Relaxed structures: amorphous Ge50Si11Sn9S30

A learned potential made each cell by melting and quenching, and DFT then relaxed it at 0 K.

A cell of the glass, with its volume free (50 Ge, 30 S, 11 Si and 9 Sn atoms), relaxed in r2SCAN+rVV10:
100
Lattice="13.2554 0 0 0 13.2554 0 0 0 13.2554" pbc="T T T"
Ge 0.16 10.026 0.102
Ge 0.615 1.145 0.341
Si 6.866 1.09 0.67
Ge 1.136 3.487 0.93
Ge 10.66 12.704 0.878
Ge 9.397 8.902 1.009
Ge 7.568 10.576 0.983
Si 3.893 9.543 1.083
Ge 2.665 0.021 1.256
Sn 8.72 4.398 1.274
Ge 3.214 7.264 1.267
Ge 11.347 10.396 1.417
Si 12.363 4.635 1.483
Ge 1.968 10.809 1.56
S 12.684 6.833 1.695
Ge 8.361 12.764 1.717
S 12.175 0.835 1.788
Ge 5.428 6.346 1.891
Ge 4.799 4.015 1.952
S 6.446 2.356 2.45
Ge 5.751 9.981 2.528
S 8.871 7.501 2.806
Ge 2.597 3.448 2.938
Ge 1.406 7.246 2.919
S 9.664 2.806 3.108
Ge 6.67 7.828 3.358
Ge 2.68 0.982 3.521
Si 11.396 3.946 3.536
Ge 1.061 9.66 3.548
Ge 11.889 10.154 3.84
Ge 8.915 12.95 4.244
Ge 6.617 0.906 4.435
Ge 2.037 5.415 4.412
S 8.355 10.635 4.535
S 12.744 2.591 4.567
S 10.83 5.597 4.698
Ge 4.895 10.798 4.741
S 11.832 12.356 4.692
Ge 4.428 13.199 4.932
Sn 1.086 12.761 5.073
Ge 8.674 4.604 5.218
Sn 10.006 8.699 5.275
Ge 2.547 10.277 5.31
Si 0.59 3.993 5.74
Ge 5.998 7.55 5.748
S 6.317 2.74 5.8
Ge 3.751 6.322 6.006
Ge 6.777 10.012 6.307
S 0.06 7.769 6.381
S 2.216 2.888 6.563
Ge 2.315 8.215 6.63
S 7.391 6.098 6.865
S 9.392 3.035 7.162
S 12.391 4.483 7.252
Sn 11.291 12.54 7.334
Ge 3.651 0.064 7.357
Si 7.492 2.11 7.445
Ge 1.261 0.767 7.473
S 7.871 13.224 7.477
S 10.198 10.206 7.615
S 0.342 11.479 7.733
Si 12.988 6.407 7.958
Sn 3.439 4.561 8.309
Ge 3.565 11.152 8.619
S 11.113 6.987 8.905
Ge 2.466 8.924 8.91
S 5.87 10.642 8.888
Si 5.001 0.943 9.117
S 6.319 2.675 9.155
Sn 7.597 7.378 9.189
Si 11.261 9.155 9.156
Si 6.642 12.609 9.169
S 1.332 6.072 9.251
Ge 13.158 1.834 9.399
Sn 10.813 3.391 9.443
Ge 0.246 9.935 9.355
S 4.96 6.705 10.012
Ge 2.066 2.882 10.179
S 7.961 5.178 10.521
Ge 3.466 0.874 10.928
Ge 9.087 1.27 10.89
Si 3.516 8.119 10.905
S 10.389 9.719 10.969
Ge 2.975 11.738 10.964
S 7.747 12.557 10.983
Ge 0.578 11.284 11.325
Ge 13.002 0.329 11.375
Ge 6.055 5.384 11.665
Sn 7.05 9.732 11.711
S 10.782 13.114 11.859
Sn 10.283 7.358 12.051
Ge 4.416 10.028 12.074
Ge 2.294 4.282 12.202
Ge 2.178 6.737 12.359
S 7.999 2.445 12.672
Ge 13.106 7.633 12.703
Ge 4.572 3.635 12.844
Ge 4.576 1.076 13.064
S 10.952 4.374 13.195
S 6.525 6.982 13.211

A cell of the glass, with its volume free (50 Ge, 30 S, 11 Si and 9 Sn atoms), relaxed in r2SCAN+rVV10:
100
Lattice="13.2851 0 0 0 13.2851 0 0 0 13.2851" pbc="T T T"
Ge 6.613 1.133 0.037
Ge 10.37 3.065 0.014
Ge 2.723 0.207 0.172
Ge 2.13 5.656 0.201
Si 10.338 7.257 0.612
Ge 9.182 5.098 0.794
Ge 1.102 3.457 0.865
Ge 4.498 6.66 0.939
S 12.421 7.114 0.926
Ge 5.836 3.155 1.166
S 11.523 1.548 1.253
Sn 2.975 11.117 1.447
Sn 2.346 8.171 1.561
S 0.353 10.793 1.66
S 9.967 8.976 1.829
S 7.259 11.119 2.106
Ge 2.303 1.582 2.199
Ge 6.476 13.244 2.267
Ge 7.557 4.369 2.439
S 7.104 7.653 2.395
Sn 12.541 4.731 2.536
Ge 4.182 3.06 2.985
Ge 3.991 5.539 3.143
S 10.786 11.792 3.078
S 8.476 0.973 3.197
Si 8.946 8.026 3.416
Ge 11.831 2.125 3.529
Si 12.88 11.613 3.476
Si 6.327 6.043 3.608
Sn 4.002 12.929 3.731
Ge 0.542 0.618 3.781
Ge 2.23 7.024 4.05
Si 6.993 10.603 4.146
S 10.108 6.436 4.214
S 5.101 9.614 4.181
Ge 7.769 2.868 4.254
Ge 10.338 0.246 4.434
S 0.504 5.605 4.548
S 13.002 9.854 4.776
S 8.607 9.406 4.986
Ge 5.474 2.759 5.125
S 2.529 11.597 5.58
S 9.352 3.317 5.803
Si 1.314 0.01 5.943
Ge 5.266 0.513 5.926
Ge 6.379 6.35 5.97
Ge 7.03 12.145 5.953
Ge 5.271 8.567 6.205
Ge 2.926 7.854 6.316
Sn 9.016 5.787 6.394
Ge 9.255 12.934 6.617
Sn 12.759 3.718 6.84
Si 13.055 10.544 6.808
Ge 5.103 4.441 6.916
S 12.781 12.659 6.933
S 2.118 1.561 7.149
Ge 2.063 9.913 7.532
Ge 6.036 10.504 7.519
Ge 3.162 5.835 7.722
Ge 8.842 1.827 7.828
S 11.053 5.587 7.933
S 11.509 9.606 7.946
Ge 3.994 0.518 8.012
Ge 9.905 11.189 8.302
S 11.127 2.121 8.507
Ge 3.948 11.383 8.568
Ge 1.126 4.893 8.715
Ge 7.842 9.996 9.083
S 8.283 7.735 9.172
Ge 5.804 4.138 9.34
Ge 0.02 7.198 9.429
S 7.352 13.053 9.469
Ge 10.51 4.005 9.598
S 1.989 8.683 9.619
Sn 4.794 6.82 9.668
Ge 4.35 2.117 9.922
S 10.761 12.35 10.097
S 1.395 12.285 10.189
Ge 2.275 3.411 10.328
Ge 8.106 3.586 10.264
Ge 4.795 11.547 10.927
Si 8.885 12.986 10.899
Si 1.539 10.321 11.013
Si 8.194 7.483 11.288
Si 6.967 10.51 11.251
Ge 3.485 5.29 11.433
Ge 11.945 3.982 11.619
Ge 0.577 2.487 11.833
Ge 4.642 0.569 11.915
S 10.218 7.931 11.863
S 13.093 9.658 11.913
Ge 8.633 1.823 11.98
Ge 7.79 5.286 12.033
Sn 0.001 6.269 11.991
Ge 0.598 0.026 12.156
S 3.391 10.121 12.16
S 6.67 8.648 12.258
S 8.382 11.576 12.448
Ge 5.499 4.887 12.785
Sn 11.896 11.636 13.085

A cell of the glass, with its volume free (50 Ge, 30 S, 11 Si and 9 Sn atoms), relaxed in r2SCAN+rVV10:
100
Lattice="13.3614 0 0 0 13.3614 0 0 0 13.3614" pbc="T T T"
Ge 7.737 2.004 0.046
Ge 8.273 11.419 0.124
Ge 4.782 12.983 0.196
Ge 8.348 6.217 0.282
Ge 1.974 9.075 0.389
Ge 4.456 9.175 0.591
S 11.494 7.891 0.688
S 2.463 3.201 0.944
Sn 13.095 4.449 1.017
Ge 6.012 11.059 1.094
Ge 1.298 1.126 1.178
Si 11.445 9.912 1.32
Ge 12.18 1.622 1.42
Ge 6.19 5.628 1.35
S 9.519 10.646 1.94
Ge 9.857 7.049 2.077
S 4.78 0.823 2.185
Ge 9.99 3.087 2.246
Ge 6.885 1.716 2.349
Ge 4.814 7.446 2.301
Si 1.035 8.941 2.605
S 10.987 5.134 2.689
S 0.713 6.87 2.997
Ge 3.432 3.735 3.074
Ge 5.911 3.882 3.096
S 12.705 10.189 3.057
S 1.872 0.381 3.343
Ge 2.869 6.199 3.336
S 7.86 13.348 3.476
Sn 5.541 11.991 3.644
S 2.516 10.021 3.748
S 0.051 3.221 3.893
Sn 12.125 0.877 4.152
S 5.661 8.442 4.185
Si 1.879 2.305 4.304
S 10.046 2.529 4.492
Sn 9.2 8.564 4.453
Si 3.713 8.766 5.024
Ge 6.03 4.207 5.523
S 2.876 6.882 5.505
S 11.232 7.44 5.554
Sn 7.978 6.101 5.747
S 10.158 11.262 5.784
Sn 8.682 0.362 6.045
Sn 11.597 4.289 5.973
Sn 4.579 0.183 6.214
S 6.469 2.066 6.19
S 6.772 11.906 6.327
S 2.157 2.356 6.458
S 1.327 12.54 6.617
S 3.802 10.01 6.704
S 0.38 9.209 6.771
S 11.97 1.66 7.217
Ge 4.327 5.115 7.235
Si 11.76 8.573 7.264
S 9.338 4.595 7.385
Si 0.689 1.036 7.475
Ge 6.245 6.786 7.695
Si 10.588 10.65 7.743
Ge 5.372 9.031 8.077
Ge 0.657 10.945 8.121
S 13.329 5.298 8.261
Ge 6.473 11.138 8.453
S 12.079 11.81 8.823
Sn 5.436 3.37 8.947
Si 12.028 6.927 8.901
Ge 4.899 12.982 8.928
Ge 9.876 5.819 9.257
Ge 8.714 11.178 9.342
S 2.868 6.941 9.431
Ge 10.793 1.72 9.483
Ge 7.624 6.658 9.75
Ge 1.355 1.13 9.783
Ge 6.456 1.134 9.92
Ge 8.817 0.228 10.021
Ge 2.69 3.202 10.012
Ge 3.918 8.823 10.048
Ge 2.093 10.578 10.124
Si 0.739 4.61 10.23
Ge 2.967 12.819 10.429
S 12.949 7.896 10.598
Ge 10.366 3.905 10.695
Ge 6.7 4.696 10.86
Si 1.346 6.716 10.892
Ge 12.628 1.352 11.07
S 10.968 10.033 11.323
Ge 8.732 10.051 11.553
Ge 12.534 3.736 11.768
Ge 7.619 7.882 11.851
Ge 5.137 7.932 12.024
Ge 5.637 1.524 12.223
Ge 3.799 3.312 12.227
Ge 8.539 4.066 12.343
Ge 1.004 10.79 12.333
Ge 9.126 0.199 12.533
Ge 5.052 5.447 12.496
Si 12.034 11.133 12.814
Ge 11.565 0.131 12.927
Ge 2.431 12.803 12.918
S 1.848 6.907 12.968

A cell of the glass, with its volume free (50 Ge, 30 S, 11 Si and 9 Sn atoms), relaxed in r2SCAN+rVV10:
100
Lattice="13.2955 0 0 0 13.2955 0 0 0 13.2955" pbc="T T T"
Sn 11.221 6.93 0.156
Ge 3.568 0.964 0.321
Ge 5.038 5.891 0.279
Sn 4.127 10.791 0.304
S 10.624 10.184 0.461
Si 0.875 13.086 0.539
S 12.144 0.187 1.048
Ge 6.481 7.649 1.183
S 9.162 0.977 1.399
Ge 12.742 4.531 1.351
S 13.253 8.114 1.454
Si 1.125 6.332 1.598
Ge 8.884 7.476 1.592
Si 8.103 12.427 1.637
S 6.009 12.738 1.611
S 2.289 12.989 2.058
S 3.88 2.875 2.292
Ge 7.322 3.675 2.3
Si 5.152 4.636 2.281
S 0.438 2.702 2.431
S 3.684 9.62 2.569
Ge 8.764 5.503 3.118
Ge 13.039 10.007 3.065
Ge 11.038 4.607 3.192
Ge 5.343 8.287 3.261
Sn 10.703 1.693 3.429
Si 2.137 3.479 3.396
Ge 9.149 9.048 3.449
Si 9.024 11.503 3.601
Ge 2.098 5.871 3.755
Si 4.45 6.128 3.975
S 10.951 12.34 4.136
Sn 5.174 13.27 4.08
Ge 6.853 2.241 4.261
Ge 11.357 8.604 4.44
Ge 7.002 9.34 4.746
Ge 11.848 6.151 4.947
Ge 7.178 11.785 5.126
S 2.47 2.353 5.18
Ge 1.322 10.189 5.243
S 9 1.799 5.399
Ge 8.068 5.747 5.533
S 1.216 12.548 5.712
S 4.514 5.312 5.947
Ge 0.791 5.663 5.898
Ge 6.389 3.991 5.959
S 12.486 2.223 6.074
S 3.448 10.217 6.228
Si 1.116 3.301 6.488
Ge 10.241 5.46 6.613
Ge 7.579 7.945 6.606
Ge 11.145 9.562 6.674
Sn 10.684 12.218 6.713
Ge 10.402 3.056 6.865
S 4.505 0.075 7.076
Si 2.838 12.06 7.064
Ge 0.209 9.457 7.299
Ge 8.101 12.31 7.37
Sn 13.063 0.286 7.864
Ge 0.751 7.173 7.894
S 5.691 7.865 7.87
Ge 6.15 3.054 8.216
Ge 9.4 8.706 8.163
S 1.831 2.582 8.391
Ge 7.702 1.188 8.694
Ge 4.098 1.705 8.654
Ge 10.1 6.388 8.892
S 2.749 7.203 9.028
Ge 9.829 2.311 9.13
Ge 7.998 10.588 9.123
S 2.047 12.327 9.067
Si 6.13 9.167 9.497
Ge 0.733 10.461 9.48
Ge 6.518 5.112 9.559
Ge 12.378 6.614 9.677
Ge 11.547 10.161 9.856
S 4.459 10.428 9.899
Ge 8.923 4.513 9.984
Ge 11.89 1.391 10.204
Ge 2.636 9.1 10.286
Sn 2.6 4.852 10.521
S 13.145 4.692 10.588
Ge 10.946 12.455 10.882
Ge 4.493 0.667 11.036
Ge 7.075 0.707 11.075
Ge 8.561 12.013 11.079
S 6.722 7.999 11.179
S 12.283 8.244 11.306
Ge 5.91 4.37 11.846
S 4.119 2.928 11.877
S 9.557 4.435 12.254
Sn 11.913 3.154 12.368
S 1.497 1.3 12.492
S 2.745 8.589 12.47
Ge 2.689 6.322 12.946
Ge 6.457 9.477 12.928
S 0.545 11.186 12.874
Sn 7.689 2.742 12.996
Si 11.781 11.817 12.995
Ge 8.464 10.865 13.186

A cell of the glass, with its volume free (50 Ge, 30 S, 11 Si and 9 Sn atoms), relaxed in r2SCAN+rVV10:
100
Lattice="13.2594 0 0 0 13.2594 0 0 0 13.2594" pbc="T T T"
S 2.816 6.632 0.086
Sn 12.304 8.532 0.156
Sn 4.144 9.863 0.386
Ge 7.86 12.198 0.467
Ge 9.307 10.289 0.806
S 3.34 0.891 0.981
S 1.168 11.402 1.018
Ge 6.117 7.988 1.159
Ge 12.146 1.254 1.254
S 6.335 5.73 1.37
Ge 7.074 2.333 1.501
Ge 11.261 6.503 1.492
Ge 9.004 3.759 1.683
Ge 1.567 3.943 1.744
Ge 1.312 1.558 1.836
Ge 11.491 10.608 1.82
Ge 3.346 12.039 1.873
Ge 8.13 8.824 2.329
Ge 11.196 3.091 2.521
Ge 7.491 0.182 2.637
Ge 12.804 4.914 2.668
S 11.483 12.827 2.662
Ge 7.883 5.466 3.037
Ge 5.535 2.984 3.318
Si 3.395 4.161 3.28
Ge 9.625 7.147 3.256
S 0.764 8.025 3.376
S 3.912 6.243 3.486
S 7.164 10.371 3.684
S 11.075 9.734 3.895
Ge 9.573 0.084 4.09
Ge 5.572 0.704 4.242
Ge 1.652 1.313 4.272
Ge 3.398 12.752 4.292
Si 2.509 7.465 4.532
S 3.903 9.096 4.468
S 0.788 11.324 4.52
Ge 10.714 2.165 4.646
Si 13.048 9.518 4.631
Ge 6.917 4.286 4.982
S 2.615 3.263 5.052
Sn 13.023 5.487 5.302
Ge 12.845 1.304 5.668
Sn 10.304 6.341 5.696
Si 7.224 9.739 5.69
Si 3.7 10.84 5.725
Ge 9.266 3.818 5.781
S 7.104 7.631 5.871
S 6.905 0.947 6.149
Ge 10.442 12.268 6.214
S 1.872 6.536 6.307
S 5.7 10.899 6.633
S 12.856 8.954 6.688
S 12.978 3.329 6.755
Ge 9.094 10.413 6.944
Sn 13.149 12.081 6.914
Ge 10.672 8.53 7.162
Ge 5.991 4.855 7.317
S 2.645 10.713 7.518
Sn 4.039 8.636 8.025
Ge 9.915 0.604 8.131
Si 6.029 1.384 8.073
Ge 9.526 3.076 8.092
Ge 3.685 4.154 8.15
Ge 7.001 7.042 8.143
S 3.95 1.769 8.181
S 12.584 5.722 8.699
Ge 7.214 3.309 8.823
S 12.118 0.729 8.962
Sn 0.931 3.6 9.013
S 6.287 12.878 9.335
Si 10.753 4.717 9.373
Ge 8.567 10.243 9.353
Ge 9.122 6.495 9.51
Ge 10.428 8.562 9.675
Ge 6.315 9.097 9.668
Ge 8.554 12.697 9.9
Ge 2.372 8.358 10.13
Ge 4.417 4.729 10.5
Sn 12.963 7.662 10.619
Si 12.448 0.075 10.939
Si 6.671 3.994 11.042
S 2.691 10.547 11.132
S 1.238 0.439 11.445
Ge 4.036 7.009 11.433
S 12.426 11.213 11.415
Sn 4.67 0.258 11.501
Ge 7.961 5.95 11.617
Ge 11.226 3.892 11.667
S 3.09 3.395 11.815
Ge 6.396 7.866 11.88
S 13.245 5.203 11.954
Ge 8.66 0.633 12.079
Si 1.159 11.646 12.143
Ge 11.052 1.397 12.31
Ge 6.622 1.998 12.359
S 9.929 8.819 12.481
S 6.033 11.449 12.569
Si 1.925 4.781 12.885
Ge 9.757 5.207 13.169

A cell of the glass, with its volume free (50 Ge, 30 S, 11 Si and 9 Sn atoms), relaxed in r2SCAN+rVV10:
100
Lattice="13.2759 0 0 0 13.2759 0 0 0 13.2759" pbc="T T T"
S 0.636 2.293 0.054
Ge 6.195 13.206 0.24
Ge 1.92 11.76 0.349
Ge 11.991 1.061 0.373
Ge 5.301 5.172 0.39
Ge 8.532 3.045 0.456
Ge 9.29 11.047 0.732
S 11.592 10.869 1.048
Ge 2.096 9.369 1.052
Ge 10.125 4.932 1.187
S 1.429 5.444 1.42
Ge 4.578 9.583 1.406
Ge 9.076 7.187 1.628
Ge 11.621 8.512 1.554
Ge 7.793 1.119 1.751
Si 3.879 1.997 1.768
Ge 3.379 4.314 1.95
Ge 6.762 6.285 1.984
Ge 5.091 11.882 1.999
Ge 2.95 13.095 2.189
S 12.391 0.55 2.623
Ge 0.586 8.115 2.716
Ge 8.759 12.443 2.806
Sn 0.508 2.809 3.135
Ge 5.603 8.161 3.142
Ge 11.376 4.175 3.239
Sn 6.096 2.266 3.377
Ge 6.659 4.776 3.838
Ge 6.619 11.798 3.937
Ge 8.538 7.848 3.997
S 13.087 10.086 4.031
Ge 10.796 12.982 4.114
S 9.779 2.933 4.203
S 2.928 4.407 4.246
Ge 1.888 12.806 4.456
S 11.758 6.016 4.622
S 4.14 7.499 4.733
Ge 6.929 9.511 4.819
Si 4.649 5.436 4.949
S 2.976 10.773 5.143
S 3.715 0.882 5.366
Ge 8.126 5.84 5.449
Si 11.688 11.157 5.368
S 0.193 2.187 5.618
Si 5.727 0.023 5.662
Si 1.12 10.004 5.73
S 6.903 1.741 5.754
Sn 11.039 1.666 5.996
Si 10.36 5.677 6.188
S 1.157 7.934 6.217
S 9.853 10.401 6.194
S 13.15 11.33 6.926
S 4.94 4.92 6.979
Ge 5.818 8.974 7.097
Sn 1.656 3.611 7.191
Ge 6.583 6.504 7.257
S 10.69 3.945 7.399
S 10.62 7.303 7.549
S 5.547 12.308 7.569
Sn 3.051 13.157 7.77
S 8.797 13.133 8.041
Si 9.189 11.057 8.213
Si 1.517 8.206 8.286
Ge 12.711 4.628 8.574
S 7.688 9.587 8.627
S 2.521 10.058 8.643
Sn 11.49 0.954 8.882
S 2.824 6.632 8.854
S 4.144 1.793 9.126
S 0.295 2.475 9.171
Sn 6.555 0.859 9.333
Si 7.539 5.668 9.291
S 13.03 8.41 9.369
Ge 9.744 6.636 9.561
Ge 7.512 3.309 10.034
Ge 9.973 2.689 10.321
Sn 5.448 10.305 10.297
Ge 10.442 10.806 10.269
Ge 1.045 10.242 10.362
Ge 12.55 12.017 10.375
Ge 11.139 4.834 10.469
S 6.923 6.752 11.016
Ge 2.647 6.772 11.103
Sn 2.675 1.102 11.182
Ge 10.119 8.533 11.211
S 2.01 4.568 11.345
Ge 6.842 12.355 11.343
S 3.084 11.745 11.612
Ge 9.212 12.324 11.871
Ge 4.912 6.987 12.113
Ge 1.214 8.523 12.163
Ge 9.89 1.473 12.415
Si 6.513 3.429 12.398
Ge 12.116 7.84 12.549
Ge 11.816 5.421 12.694
Ge 5.933 9.155 12.712
Ge 4.785 1.784 12.849
Ge 12.868 12.222 12.842
Si 0.653 4.428 12.989
Ge 8.446 8.814 13.145
